Relaxed structures from a DFT study of an adlayer of dmap on Cu(111)

They can include metastable forms and reference structures, such as a clean host or a free molecule. Learned potentials proposed many of the starting structures, and made any amorphous part.

A slab (C5Cu64H12NO), relaxed in rev-vdW-DF2 with the first 32 atoms held:
83
Lattice="10.2041 0 0 -5.102 8.837 0 0 0 27.5" pbc="T T F"
Cu 1.276 0.736 6
Cu 3.826 0.736 6
Cu 6.378 0.736 6
Cu 8.929 0.736 6
Cu 0 2.946 6
Cu 2.551 2.946 6
Cu 5.102 2.946 6
Cu 7.653 2.946 6
Cu -1.276 5.155 6
Cu 1.275 5.155 6
Cu 3.826 5.155 6
Cu 6.378 5.155 6
Cu -2.551 7.364 6
Cu 0 7.364 6
Cu 2.551 7.364 6
Cu 5.102 7.364 6
Cu 0 0 8.083
Cu 2.551 0 8.083
Cu 5.102 0 8.083
Cu 7.653 0 8.083
Cu -1.276 2.209 8.083
Cu 1.275 2.209 8.083
Cu 3.826 2.209 8.083
Cu 6.378 2.209 8.083
Cu -2.551 4.418 8.083
Cu 0 4.418 8.083
Cu 2.551 4.418 8.083
Cu 5.102 4.418 8.083
Cu -3.827 6.628 8.083
Cu -1.276 6.628 8.083
Cu 1.276 6.628 8.083
Cu 3.826 6.628 8.083
Cu -0.025 1.489 10.129
Cu -1.296 3.695 10.131
Cu 1.247 3.693 10.127
Cu 3.793 3.697 10.131
Cu 6.353 3.697 10.143
Cu -2.578 5.906 10.143
Cu 5.073 5.907 10.14
Cu -3.856 8.121 10.132
Cu 2.539 1.479 10.17
Cu 5.071 1.477 10.156
Cu 7.615 1.489 10.152
Cu -0.033 5.92 10.156
Cu 2.519 5.935 10.18
Cu -1.293 8.124 10.161
Cu 1.256 8.111 10.195
Cu 3.77 8.107 10.182
Cu 1.224 0.757 12.209
Cu 6.424 0.836 12.196
Cu 8.925 0.775 12.184
Cu -0.032 2.961 12.211
Cu 2.507 2.977 12.206
Cu 5.067 3.009 12.174
Cu 7.636 2.995 12.199
Cu -1.325 5.149 12.199
Cu 1.239 5.132 12.17
Cu 3.799 5.161 12.188
Cu 6.34 5.176 12.214
Cu -0.057 7.278 12.217
Cu -2.621 7.363 12.179
Cu 5.08 7.382 12.181
Cu 3.725 0.792 12.257
Cu 2.538 7.363 12.413
O 0.065 8.824 13.52
N 2.387 7.394 14.699
H 7.422 0.646 14.848
H 0.672 6.138 14.798
H 4.29 6.47 14.793
H 4.318 8.254 14.844
H 2.236 5.297 14.861
C 0.276 8.825 14.93
H 5.469 2.146 15.102
C 1.694 6.191 15.199
C 3.78 7.36 15.19
C 1.757 8.62 15.245
H 3.835 1.456 15.288
H -0.322 7.997 15.358
C 4.898 1.305 15.528
H 1.654 6.194 16.308
H 3.801 7.327 16.298
H 1.873 8.616 16.351
H 5.017 1.312 16.622

A slab (C5Cu64H12NO), relaxed in rev-vdW-DF2 with the first 32 atoms held:
83
Lattice="10.2041 0 0 -5.102 8.837 0 0 0 27.5" pbc="T T F"
Cu 1.276 0.736 6
Cu 3.826 0.736 6
Cu 6.378 0.736 6
Cu 8.929 0.736 6
Cu 0 2.946 6
Cu 2.551 2.946 6
Cu 5.102 2.946 6
Cu 7.653 2.946 6
Cu -1.276 5.155 6
Cu 1.275 5.155 6
Cu 3.826 5.155 6
Cu 6.378 5.155 6
Cu -2.551 7.364 6
Cu 0 7.364 6
Cu 2.551 7.364 6
Cu 5.102 7.364 6
Cu 0 0 8.083
Cu 2.551 0 8.083
Cu 5.102 0 8.083
Cu 7.653 0 8.083
Cu -1.276 2.209 8.083
Cu 1.275 2.209 8.083
Cu 3.826 2.209 8.083
Cu 6.378 2.209 8.083
Cu -2.551 4.418 8.083
Cu 0 4.418 8.083
Cu 2.551 4.418 8.083
Cu 5.102 4.418 8.083
Cu -3.827 6.628 8.083
Cu -1.276 6.628 8.083
Cu 1.276 6.628 8.083
Cu 3.826 6.628 8.083
Cu 5.075 1.499 10.131
Cu 3.799 3.702 10.129
Cu 6.343 3.703 10.127
Cu -2.583 5.901 10.131
Cu -0.031 5.909 10.14
Cu 2.525 5.904 10.136
Cu -1.302 8.121 10.139
Cu 1.247 8.119 10.14
Cu -0.03 1.498 10.195
Cu 2.516 1.486 10.152
Cu 7.634 1.481 10.156
Cu -1.281 3.681 10.182
Cu 1.224 3.681 10.188
Cu 5.07 5.929 10.17
Cu -3.864 8.12 10.155
Cu 3.809 8.122 10.163
Cu 1.347 0.794 12.194
Cu 3.825 0.757 12.2
Cu 6.312 0.759 12.203
Cu 8.794 0.792 12.218
Cu 2.551 2.985 12.186
Cu 5.064 2.972 12.211
Cu 7.577 2.986 12.174
Cu -1.317 5.187 12.19
Cu 1.24 5.189 12.18
Cu 3.784 5.162 12.204
Cu 6.35 5.165 12.202
Cu -2.547 7.36 12.172
Cu -0.035 7.385 12.217
Cu 2.481 7.363 12.181
Cu 5.06 7.309 12.258
Cu -0.035 2.989 12.415
O -0.007 0.114 13.521
N -0.074 2.833 14.708
H 8.182 1.985 14.811
H 1.644 4.065 14.849
H 0.09 4.942 14.798
C 0.103 0.287 14.932
H 1.698 1.726 14.858
H -1.961 3.76 14.871
H -3.087 8.116 15.088
C -1.462 2.841 15.21
C 0.6 4.053 15.196
C 0.668 1.671 15.252
H 5.7 7.052 15.289
H 9.292 0.183 15.363
C -4.098 8.047 15.523
H -1.478 2.807 16.318
H 0.584 4.09 16.304
H 0.719 1.77 16.359
H -4.02 8.149 16.617

A slab (C5Cu64H12NO), relaxed in rev-vdW-DF2 with the first 32 atoms held:
83
Lattice="10.2041 0 0 -5.102 8.837 0 0 0 27.5" pbc="T T F"
Cu 1.276 0.736 6
Cu 3.826 0.736 6
Cu 6.378 0.736 6
Cu 8.929 0.736 6
Cu 0 2.946 6
Cu 2.551 2.946 6
Cu 5.102 2.946 6
Cu 7.653 2.946 6
Cu -1.276 5.155 6
Cu 1.275 5.155 6
Cu 3.826 5.155 6
Cu 6.378 5.155 6
Cu -2.551 7.364 6
Cu 0 7.364 6
Cu 2.551 7.364 6
Cu 5.102 7.364 6
Cu 0 0 8.083
Cu 2.551 0 8.083
Cu 5.102 0 8.083
Cu 7.653 0 8.083
Cu -1.276 2.209 8.083
Cu 1.275 2.209 8.083
Cu 3.826 2.209 8.083
Cu 6.378 2.209 8.083
Cu -2.551 4.418 8.083
Cu 0 4.418 8.083
Cu 2.551 4.418 8.083
Cu 5.102 4.418 8.083
Cu -3.827 6.628 8.083
Cu -1.276 6.628 8.083
Cu 1.276 6.628 8.083
Cu 3.826 6.628 8.083
Cu 2.521 1.494 10.132
Cu 1.252 3.7 10.127
Cu -2.576 5.908 10.142
Cu -0.021 5.903 10.131
Cu 2.524 5.905 10.129
Cu 5.069 5.906 10.131
Cu -3.854 8.118 10.14
Cu -1.301 8.115 10.144
Cu -0.054 1.478 10.182
Cu 5.083 1.496 10.157
Cu 7.634 1.485 10.196
Cu -1.317 3.696 10.156
Cu 3.814 3.689 10.169
Cu 6.349 3.685 10.16
Cu 1.242 8.125 10.153
Cu 3.792 8.145 10.182
Cu 6.315 0.643 12.199
Cu 3.754 0.735 12.179
Cu 1.256 0.755 12.189
Cu 0 2.988 12.172
Cu 2.501 2.967 12.209
Cu 7.702 3.04 12.218
Cu -1.295 5.202 12.198
Cu 1.245 5.174 12.212
Cu 3.782 5.188 12.207
Cu 6.343 5.216 12.174
Cu 2.515 7.346 12.183
Cu -2.588 7.386 12.215
Cu -0.051 7.354 12.202
Cu 5.077 7.373 12.18
Cu 4.999 3.006 12.253
Cu 8.921 0.743 12.417
O 6.413 2.166 13.507
N 8.829 0.827 14.708
H -0.891 2.896 14.773
H 3.767 7.545 14.829
H 5.37 8.328 14.774
H 0.489 1.79 14.904
C 6.507 2.011 14.919
H 1.868 8.765 14.924
H 7.607 3.892 15.141
C -0.555 1.948 15.208
C 4.351 8.407 15.179
C 7.457 0.855 15.272
H 5.521 1.646 15.278
H 5.862 4.001 15.417
C 6.746 3.367 15.578
H -0.606 2.009 16.314
H 4.399 8.39 16.287
H 7.525 0.801 16.381
H 6.905 3.259 16.662

A slab (C5Cu64H12NO), relaxed in rev-vdW-DF2 with the first 32 atoms held:
83
Lattice="10.2041 0 0 -5.102 8.837 0 0 0 27.5" pbc="T T F"
Cu 1.276 0.736 6
Cu 3.826 0.736 6
Cu 6.378 0.736 6
Cu 8.929 0.736 6
Cu 0 2.946 6
Cu 2.551 2.946 6
Cu 5.102 2.946 6
Cu 7.653 2.946 6
Cu -1.276 5.155 6
Cu 1.275 5.155 6
Cu 3.826 5.155 6
Cu 6.378 5.155 6
Cu -2.551 7.364 6
Cu 0 7.364 6
Cu 2.551 7.364 6
Cu 5.102 7.364 6
Cu 0 0 8.083
Cu 2.551 0 8.083
Cu 5.102 0 8.083
Cu 7.653 0 8.083
Cu -1.276 2.209 8.083
Cu 1.275 2.209 8.083
Cu 3.826 2.209 8.083
Cu 6.378 2.209 8.083
Cu -2.551 4.418 8.083
Cu 0 4.418 8.083
Cu 2.551 4.418 8.083
Cu 5.102 4.418 8.083
Cu -3.827 6.628 8.083
Cu -1.276 6.628 8.083
Cu 1.276 6.628 8.083
Cu 3.826 6.628 8.083
Cu -0.021 1.488 10.127
Cu 2.515 1.487 10.125
Cu 5.07 1.487 10.136
Cu 7.63 1.49 10.142
Cu -1.303 3.701 10.139
Cu 3.799 3.699 10.133
Cu 6.35 3.701 10.147
Cu -2.577 5.911 10.14
Cu 5.076 5.911 10.139
Cu -3.856 8.118 10.13
Cu 1.244 3.734 10.19
Cu -0.003 5.905 10.2
Cu 2.503 5.904 10.195
Cu -1.292 8.105 10.159
Cu 1.25 8.109 10.162
Cu 3.783 8.107 10.167
Cu 1.238 0.754 12.199
Cu 3.771 0.781 12.197
Cu 6.344 0.806 12.167
Cu 8.912 0.779 12.196
Cu -0.053 2.938 12.175
Cu 2.537 2.941 12.166
Cu 5.072 2.966 12.211
Cu 7.613 2.969 12.215
Cu -1.346 5.153 12.178
Cu 3.838 5.153 12.175
Cu 6.346 5.174 12.221
Cu -2.616 7.388 12.208
Cu -0.137 7.442 12.23
Cu 2.608 7.432 12.238
Cu 5.095 7.382 12.205
Cu 1.248 5.049 12.459
O 1.22 6.83 13.552
H 1.95 2.348 14.861
H 3.326 3.482 14.947
N 1.42 4.388 14.949
H -0.268 3.138 15
C 1.201 6.872 14.979
H 6.39 0.193 15.081
H -0.643 4.87 15.071
H 2.999 5.729 15.195
H 2.879 8.229 15.173
C 2.31 3.283 15.318
H 0.141 6.837 15.298
C 0.061 4.101 15.417
C 1.94 5.644 15.498
C 1.826 8.161 15.491
H 2.35 3.147 16.42
H 0.019 4.045 16.527
H 1.902 5.632 16.611
H 1.78 8.21 16.59

A slab (C10Cu64H24N2O2), relaxed in rev-vdW-DF2 with the first 32 atoms held:
102
Lattice="10.2041 0 0 -5.102 8.837 0 0 0 27.5" pbc="T T F"
Cu 1.276 0.736 6
Cu 3.826 0.736 6
Cu 6.378 0.736 6
Cu 8.929 0.736 6
Cu 0 2.946 6
Cu 2.551 2.946 6
Cu 5.102 2.946 6
Cu 7.653 2.946 6
Cu -1.276 5.155 6
Cu 1.275 5.155 6
Cu 3.826 5.155 6
Cu 6.378 5.155 6
Cu -2.551 7.364 6
Cu 0 7.364 6
Cu 2.551 7.364 6
Cu 5.102 7.364 6
Cu 0 0 8.083
Cu 2.551 0 8.083
Cu 5.102 0 8.083
Cu 7.653 0 8.083
Cu -1.276 2.209 8.083
Cu 1.275 2.209 8.083
Cu 3.826 2.209 8.083
Cu 6.378 2.209 8.083
Cu -2.551 4.418 8.083
Cu 0 4.418 8.083
Cu 2.551 4.418 8.083
Cu 5.102 4.418 8.083
Cu -3.827 6.628 8.083
Cu -1.276 6.628 8.083
Cu 1.276 6.628 8.083
Cu 3.826 6.628 8.083
Cu -0.025 1.488 10.143
Cu -1.301 3.7 10.118
Cu 1.252 3.7 10.122
Cu -2.574 5.898 10.123
Cu 2.527 5.895 10.125
Cu 1.243 8.12 10.146
Cu 2.521 1.474 10.177
Cu 5.074 1.502 10.176
Cu 7.633 1.476 10.171
Cu 3.828 3.679 10.167
Cu 6.327 3.679 10.166
Cu -0.026 5.929 10.172
Cu 5.073 5.927 10.164
Cu -3.861 8.121 10.156
Cu -1.285 8.127 10.158
Cu 3.816 8.125 10.162
Cu -2.578 7.337 12.14
Cu 2.522 7.332 12.138
Cu 1.271 0.8 12.224
Cu 3.731 0.797 12.217
Cu 6.408 0.787 12.186
Cu 8.862 0.805 12.232
Cu -0.03 3.016 12.162
Cu 2.499 2.999 12.174
Cu 7.642 2.998 12.176
Cu -1.312 5.162 12.208
Cu 1.25 5.164 12.211
Cu 3.781 5.159 12.189
Cu 6.361 5.167 12.17
Cu -0.036 7.307 12.269
Cu 5.066 7.291 12.269
Cu 5.081 2.988 12.403
O 10.167 0.016 13.594
O 5.092 0.103 13.565
N 5.131 2.827 14.743
H 6.882 1.686 14.831
H 0.794 2.126 14.752
H 6.874 4.028 14.833
H 5.333 4.929 14.815
H -0.971 2.04 14.93
H 3.177 2.017 14.874
H 3.273 3.79 14.934
C 0.049 0.14 15.017
C 5.26 0.281 14.966
H 2.039 8.048 15.035
H -2.914 8.748 15.013
C 5.839 4.034 15.208
C -0.008 1.639 15.338
C 5.865 1.652 15.264
C 3.757 2.861 15.269
H 0.604 7.034 15.326
H -3.803 7.23 15.284
H 4.265 0.203 15.446
H 4.266 8.465 15.444
C 1.052 8.019 15.528
C -3.787 8.305 15.521
H 1.123 3.81 16.248
H 5.853 4.078 16.317
H 5.961 1.75 16.368
H 3.751 2.821 16.378
H -0.63 3.977 16.553
H 1.191 8.13 16.615
H -3.67 8.444 16.606
N 0.175 1.996 16.738
C 0.295 3.443 16.872
H 8.31 1.904 17.291
H 9.252 0.399 17.536
C 9.305 1.496 17.585
H 0.5 3.704 17.92
H -0.707 1.782 18.628

A slab (C10Cu64H24N2O2), relaxed in rev-vdW-DF2 with the first 32 atoms held:
102
Lattice="10.2041 0 0 -5.102 8.837 0 0 0 27.5" pbc="T T F"
Cu 1.276 0.736 6
Cu 3.826 0.736 6
Cu 6.378 0.736 6
Cu 8.929 0.736 6
Cu 0 2.946 6
Cu 2.551 2.946 6
Cu 5.102 2.946 6
Cu 7.653 2.946 6
Cu -1.276 5.155 6
Cu 1.275 5.155 6
Cu 3.826 5.155 6
Cu 6.378 5.155 6
Cu -2.551 7.364 6
Cu 0 7.364 6
Cu 2.551 7.364 6
Cu 5.102 7.364 6
Cu 0 0 8.083
Cu 2.551 0 8.083
Cu 5.102 0 8.083
Cu 7.653 0 8.083
Cu -1.276 2.209 8.083
Cu 1.275 2.209 8.083
Cu 3.826 2.209 8.083
Cu 6.378 2.209 8.083
Cu -2.551 4.418 8.083
Cu 0 4.418 8.083
Cu 2.551 4.418 8.083
Cu 5.102 4.418 8.083
Cu -3.827 6.628 8.083
Cu -1.276 6.628 8.083
Cu 1.276 6.628 8.083
Cu 3.826 6.628 8.083
Cu -0.025 1.487 10.146
Cu -1.301 3.698 10.119
Cu 1.25 3.699 10.123
Cu -2.574 5.896 10.123
Cu 2.526 5.894 10.124
Cu 1.242 8.12 10.146
Cu 2.52 1.473 10.178
Cu 5.074 1.5 10.176
Cu 7.633 1.475 10.173
Cu 3.827 3.676 10.166
Cu 6.327 3.676 10.167
Cu -0.027 5.928 10.173
Cu 5.072 5.924 10.161
Cu -3.861 8.12 10.155
Cu -1.285 8.126 10.158
Cu 3.815 8.124 10.161
Cu -2.577 7.334 12.139
Cu 2.52 7.331 12.137
Cu 1.271 0.799 12.228
Cu 3.73 0.794 12.216
Cu 6.407 0.787 12.187
Cu 8.863 0.802 12.238
Cu -0.032 3.012 12.167
Cu 2.496 2.996 12.174
Cu 7.641 2.995 12.179
Cu -1.313 5.159 12.21
Cu 1.248 5.162 12.212
Cu 3.778 5.157 12.187
Cu 6.361 5.162 12.169
Cu -0.037 7.307 12.27
Cu 5.066 7.284 12.258
Cu 5.076 2.987 12.404
O 5.092 0.106 13.568
O 5.072 8.826 13.588
N 5.096 2.832 14.742
H 6.864 1.718 14.833
H 6.816 4.064 14.843
H 5.259 4.936 14.817
H 3.155 1.988 14.858
H 0.761 2.06 14.851
H 3.218 3.761 14.926
C 0.06 0.047 15.014
C 5.262 0.289 14.968
H -1.002 1.926 15.021
H 2.058 8.087 15.031
H -2.898 8.707 15.002
C 5.779 4.051 15.212
H -3.749 7.157 15.19
C 5.847 1.669 15.264
C 3.718 2.84 15.259
H 0.64 7.049 15.326
C -0.03 1.526 15.408
H 4.291 8.331 15.418
H 4.27 0.196 15.45
C 1.073 8.04 15.527
C -3.76 8.218 15.484
H 5.785 4.094 16.321
H 5.94 1.769 16.369
H 3.707 2.796 16.369
H 1.062 3.661 16.451
H 1.214 8.154 16.614
H -3.646 8.302 16.575
N 0.142 1.808 16.828
H -0.697 3.781 16.752
C 0.236 3.245 17.046
H 8.279 1.636 17.367
H 9.256 0.143 17.535
C 9.283 1.237 17.642
H 0.43 3.449 18.109
H -0.738 1.471 18.7

A slab (C10Cu64H24N2O2), relaxed in rev-vdW-DF2 with the first 32 atoms held:
102
Lattice="10.2041 0 0 -5.102 8.837 0 0 0 27.5" pbc="T T F"
Cu 1.276 0.736 6
Cu 3.826 0.736 6
Cu 6.378 0.736 6
Cu 8.929 0.736 6
Cu 0 2.946 6
Cu 2.551 2.946 6
Cu 5.102 2.946 6
Cu 7.653 2.946 6
Cu -1.276 5.155 6
Cu 1.275 5.155 6
Cu 3.826 5.155 6
Cu 6.378 5.155 6
Cu -2.551 7.364 6
Cu 0 7.364 6
Cu 2.551 7.364 6
Cu 5.102 7.364 6
Cu 0 0 8.083
Cu 2.551 0 8.083
Cu 5.102 0 8.083
Cu 7.653 0 8.083
Cu -1.276 2.209 8.083
Cu 1.275 2.209 8.083
Cu 3.826 2.209 8.083
Cu 6.378 2.209 8.083
Cu -2.551 4.418 8.083
Cu 0 4.418 8.083
Cu 2.551 4.418 8.083
Cu 5.102 4.418 8.083
Cu -3.827 6.628 8.083
Cu -1.276 6.628 8.083
Cu 1.276 6.628 8.083
Cu 3.826 6.628 8.083
Cu -0.024 1.49 10.142
Cu -1.301 3.702 10.117
Cu 1.253 3.702 10.121
Cu -2.574 5.9 10.123
Cu 2.527 5.896 10.125
Cu 1.243 8.121 10.146
Cu 2.522 1.476 10.177
Cu 5.074 1.503 10.176
Cu 7.633 1.478 10.17
Cu 3.829 3.681 10.167
Cu 6.327 3.681 10.166
Cu -0.026 5.931 10.172
Cu 5.073 5.93 10.165
Cu -3.861 8.122 10.157
Cu -1.285 8.128 10.159
Cu 3.816 8.127 10.162
Cu -2.578 7.341 12.142
Cu 2.522 7.335 12.138
Cu 1.271 0.802 12.221
Cu 3.731 0.8 12.218
Cu 6.408 0.79 12.186
Cu 8.862 0.808 12.229
Cu -0.029 3.02 12.158
Cu 2.501 3.002 12.174
Cu 7.642 3.002 12.174
Cu -1.312 5.165 12.208
Cu 1.251 5.167 12.21
Cu 3.782 5.163 12.191
Cu 6.361 5.172 12.171
Cu -0.036 7.31 12.269
Cu 5.066 7.297 12.276
Cu 5.083 2.992 12.403
O 10.163 0.036 13.6
O 5.093 0.106 13.566
H 0.807 2.17 14.688
N 5.145 2.832 14.742
H 6.89 1.681 14.83
H 6.894 4.023 14.83
H 5.359 4.933 14.812
H 3.186 2.033 14.878
H -0.957 2.107 14.882
H 3.293 3.805 14.933
C 0.046 0.201 15.018
C 5.261 0.286 14.967
H 2.036 8.044 15.039
H -2.921 8.78 15.016
C 5.86 4.035 15.205
C 0.006 1.71 15.295
C 5.873 1.654 15.263
C 3.772 2.874 15.269
H 0.595 7.037 15.329
H -3.828 7.285 15.341
H 4.265 0.213 15.446
C 1.048 8.019 15.53
C -3.798 8.367 15.541
H 4.257 8.549 15.46
H 1.149 3.905 16.119
H 5.875 4.081 16.314
H 5.969 1.752 16.368
H 3.766 2.838 16.379
H -0.599 4.088 16.438
H 1.186 8.131 16.618
H -3.674 8.54 16.621
N 0.203 2.112 16.681
C 0.329 3.562 16.765
H 8.344 2.048 17.258
H 9.281 0.547 17.542
C -0.864 1.644 17.554
H 0.547 3.858 17.801
H -0.66 1.963 18.586

A slab (C10Cu64H24N2O2), relaxed in rev-vdW-DF2 with the first 32 atoms held:
102
Lattice="10.2041 0 0 -5.102 8.837 0 0 0 27.5" pbc="T T F"
Cu 1.276 0.736 6
Cu 3.826 0.736 6
Cu 6.378 0.736 6
Cu 8.929 0.736 6
Cu 0 2.946 6
Cu 2.551 2.946 6
Cu 5.102 2.946 6
Cu 7.653 2.946 6
Cu -1.276 5.155 6
Cu 1.275 5.155 6
Cu 3.826 5.155 6
Cu 6.378 5.155 6
Cu -2.551 7.364 6
Cu 0 7.364 6
Cu 2.551 7.364 6
Cu 5.102 7.364 6
Cu 0 0 8.083
Cu 2.551 0 8.083
Cu 5.102 0 8.083
Cu 7.653 0 8.083
Cu -1.276 2.209 8.083
Cu 1.275 2.209 8.083
Cu 3.826 2.209 8.083
Cu 6.378 2.209 8.083
Cu -2.551 4.418 8.083
Cu 0 4.418 8.083
Cu 2.551 4.418 8.083
Cu 5.102 4.418 8.083
Cu -3.827 6.628 8.083
Cu -1.276 6.628 8.083
Cu 1.276 6.628 8.083
Cu 3.826 6.628 8.083
Cu 2.525 1.488 10.147
Cu 1.25 3.697 10.119
Cu 3.802 3.7 10.123
Cu -0.025 5.894 10.125
Cu 5.077 5.898 10.125
Cu 1.264 8.119 10.149
Cu -0.021 1.475 10.178
Cu 5.071 1.476 10.171
Cu 7.629 1.501 10.174
Cu -1.328 3.681 10.17
Cu 6.377 3.678 10.163
Cu -2.578 5.929 10.164
Cu 2.524 5.926 10.17
Cu -3.837 8.126 10.162
Cu -1.308 8.124 10.157
Cu 3.792 8.124 10.151
Cu -0.029 7.33 12.139
Cu 5.073 7.338 12.139
Cu 1.208 0.805 12.241
Cu 3.83 0.81 12.228
Cu 6.282 0.78 12.188
Cu 8.958 0.802 12.21
Cu -0.016 3.002 12.175
Cu 2.521 3.015 12.169
Cu 5.051 2.997 12.176
Cu -1.297 5.164 12.19
Cu 1.236 5.157 12.208
Cu 3.803 5.162 12.209
Cu 6.333 5.165 12.175
Cu -2.583 7.299 12.267
Cu 2.518 7.297 12.26
Cu 7.617 2.985 12.4
O 7.622 0.079 13.549
O 2.541 0.034 13.588
N 7.577 2.793 14.749
H 5.853 1.609 14.85
H 7.331 4.888 14.829
H -0.65 2.034 14.855
H -0.789 3.802 14.938
H 5.809 3.957 14.851
C 2.606 0.061 15.015
C 7.516 0.254 14.955
H 3.445 2.055 15.127
H -3.598 7.05 15.07
H 0.591 7.936 15.114
H 1.668 1.999 15.185
C 6.846 3.982 15.22
H -4.597 8.519 15.171
C 6.875 1.601 15.273
C -1.25 2.859 15.264
H 2.081 6.99 15.341
H -1.54 8.416 15.301
H 8.538 0.222 15.382
C 2.586 1.492 15.525
C -3.663 8.06 15.545
C 1.599 7.954 15.561
H 6.837 4.023 16.33
H 6.789 1.693 16.38
H -1.236 2.809 16.374
H 2.609 1.513 16.625
H 1.505 8.064 16.654
H 5.175 6.255 17.038
H 4.366 7.851 17.013
N -3.741 7.975 16.999
H -2.424 6.288 17.192
C 5.236 7.306 17.406
H -1.665 7.898 17.388
C -2.579 7.32 17.584
H 5.168 7.289 18.504
H -2.709 7.255 18.674

A slab (C15Cu64H36N3O3), relaxed in rev-vdW-DF2 with the first 32 atoms held:
121
Lattice="10.2041 0 0 -5.102 8.837 0 0 0 27.5" pbc="T T F"
Cu 1.276 0.736 6
Cu 3.826 0.736 6
Cu 6.378 0.736 6
Cu 8.929 0.736 6
Cu 0 2.946 6
Cu 2.551 2.946 6
Cu 5.102 2.946 6
Cu 7.653 2.946 6
Cu -1.276 5.155 6
Cu 1.275 5.155 6
Cu 3.826 5.155 6
Cu 6.378 5.155 6
Cu -2.551 7.364 6
Cu 0 7.364 6
Cu 2.551 7.364 6
Cu 5.102 7.364 6
Cu 0 0 8.083
Cu 2.551 0 8.083
Cu 5.102 0 8.083
Cu 7.653 0 8.083
Cu -1.276 2.209 8.083
Cu 1.275 2.209 8.083
Cu 3.826 2.209 8.083
Cu 6.378 2.209 8.083
Cu -2.551 4.418 8.083
Cu 0 4.418 8.083
Cu 2.551 4.418 8.083
Cu 5.102 4.418 8.083
Cu -3.827 6.628 8.083
Cu -1.276 6.628 8.083
Cu 1.276 6.628 8.083
Cu 3.826 6.628 8.083
Cu 2.503 1.475 10.147
Cu 5.08 1.501 10.127
Cu -1.29 3.684 10.143
Cu 3.813 3.703 10.133
Cu -2.599 5.892 10.148
Cu -1.274 8.092 10.14
Cu -0.008 1.476 10.183
Cu 7.656 1.49 10.153
Cu 1.238 3.719 10.167
Cu 6.371 3.692 10.183
Cu -0.006 5.911 10.152
Cu 2.549 5.899 10.184
Cu 5.083 5.882 10.156
Cu -3.848 8.139 10.152
Cu 1.259 8.089 10.15
Cu 3.782 8.122 10.183
Cu 3.792 0.75 12.136
Cu 6.344 0.755 12.124
Cu 2.524 2.946 12.138
Cu -1.316 5.189 12.144
Cu 5.096 7.37 12.143
Cu 8.913 0.699 12.25
Cu 5.057 2.894 12.19
Cu 0.03 3.005 12.197
Cu 7.632 2.969 12.214
Cu 1.246 5.141 12.247
Cu 3.783 5.17 12.243
Cu -2.583 7.369 12.166
Cu -0.102 7.43 12.25
Cu 6.408 5.199 12.298
Cu 2.579 7.408 12.266
Cu 1.287 0.726 12.374
O 1.196 6.702 13.629
O -1.115 2.201 13.66
O 5.075 4.323 13.662
H 5.248 1.811 14.6
N 1.262 0.705 14.656
H 1.341 2.778 14.743
H -2.011 8.474 14.698
H 3.241 1.415 14.771
H 6.806 2.618 14.806
H -4.146 7.479 14.759
H 4.562 8.436 14.781
H -0.598 4.409 14.892
C -0.728 2.268 15.027
C 5.081 3.91 15.035
C 2.651 0.556 15.117
H 1.897 4.622 15.11
C 1.141 6.64 15.053
C -4.608 8.395 15.149
C 0.757 1.969 15.215
C 5.778 2.574 15.191
H 3.133 5.894 15.226
H 0.774 8.762 15.179
H 4.024 3.794 15.345
H 6.671 5.301 15.347
H 0.108 6.357 15.34
H 2.478 8.287 15.323
H 8.876 1.526 15.589
C -0.995 3.66 15.596
C 2.123 5.602 15.551
C 1.456 8.02 15.641
H -2.066 3.833 15.732
C 5.739 5.016 15.868
H 5.077 5.908 15.859
H 2.688 0.512 16.225
H 5.809 2.262 16.245
H 0.964 1.99 16.31
H -4.605 8.36 16.26
H -0.504 3.794 16.574
H 2.103 5.531 16.649
H -0.647 7.519 17.124
N 1.394 8.02 17.103
N 6.078 4.627 17.236
H -2.385 5.799 17.261
H 3.365 8.677 17.398
H 4.772 0.413 17.454
H 7.255 1.154 17.551
H 4.29 3.562 17.597
C 0.049 8.214 17.615
C 7.449 0.074 17.744
C 6.915 5.634 17.867
C 4.893 4.367 18.043
H -3.809 6.614 17.986
H 4.243 5.267 18.144
H 0.028 8.01 18.697
H 2.314 8.755 18.833
H -2.98 5.29 18.865
H 5.198 4.048 19.05
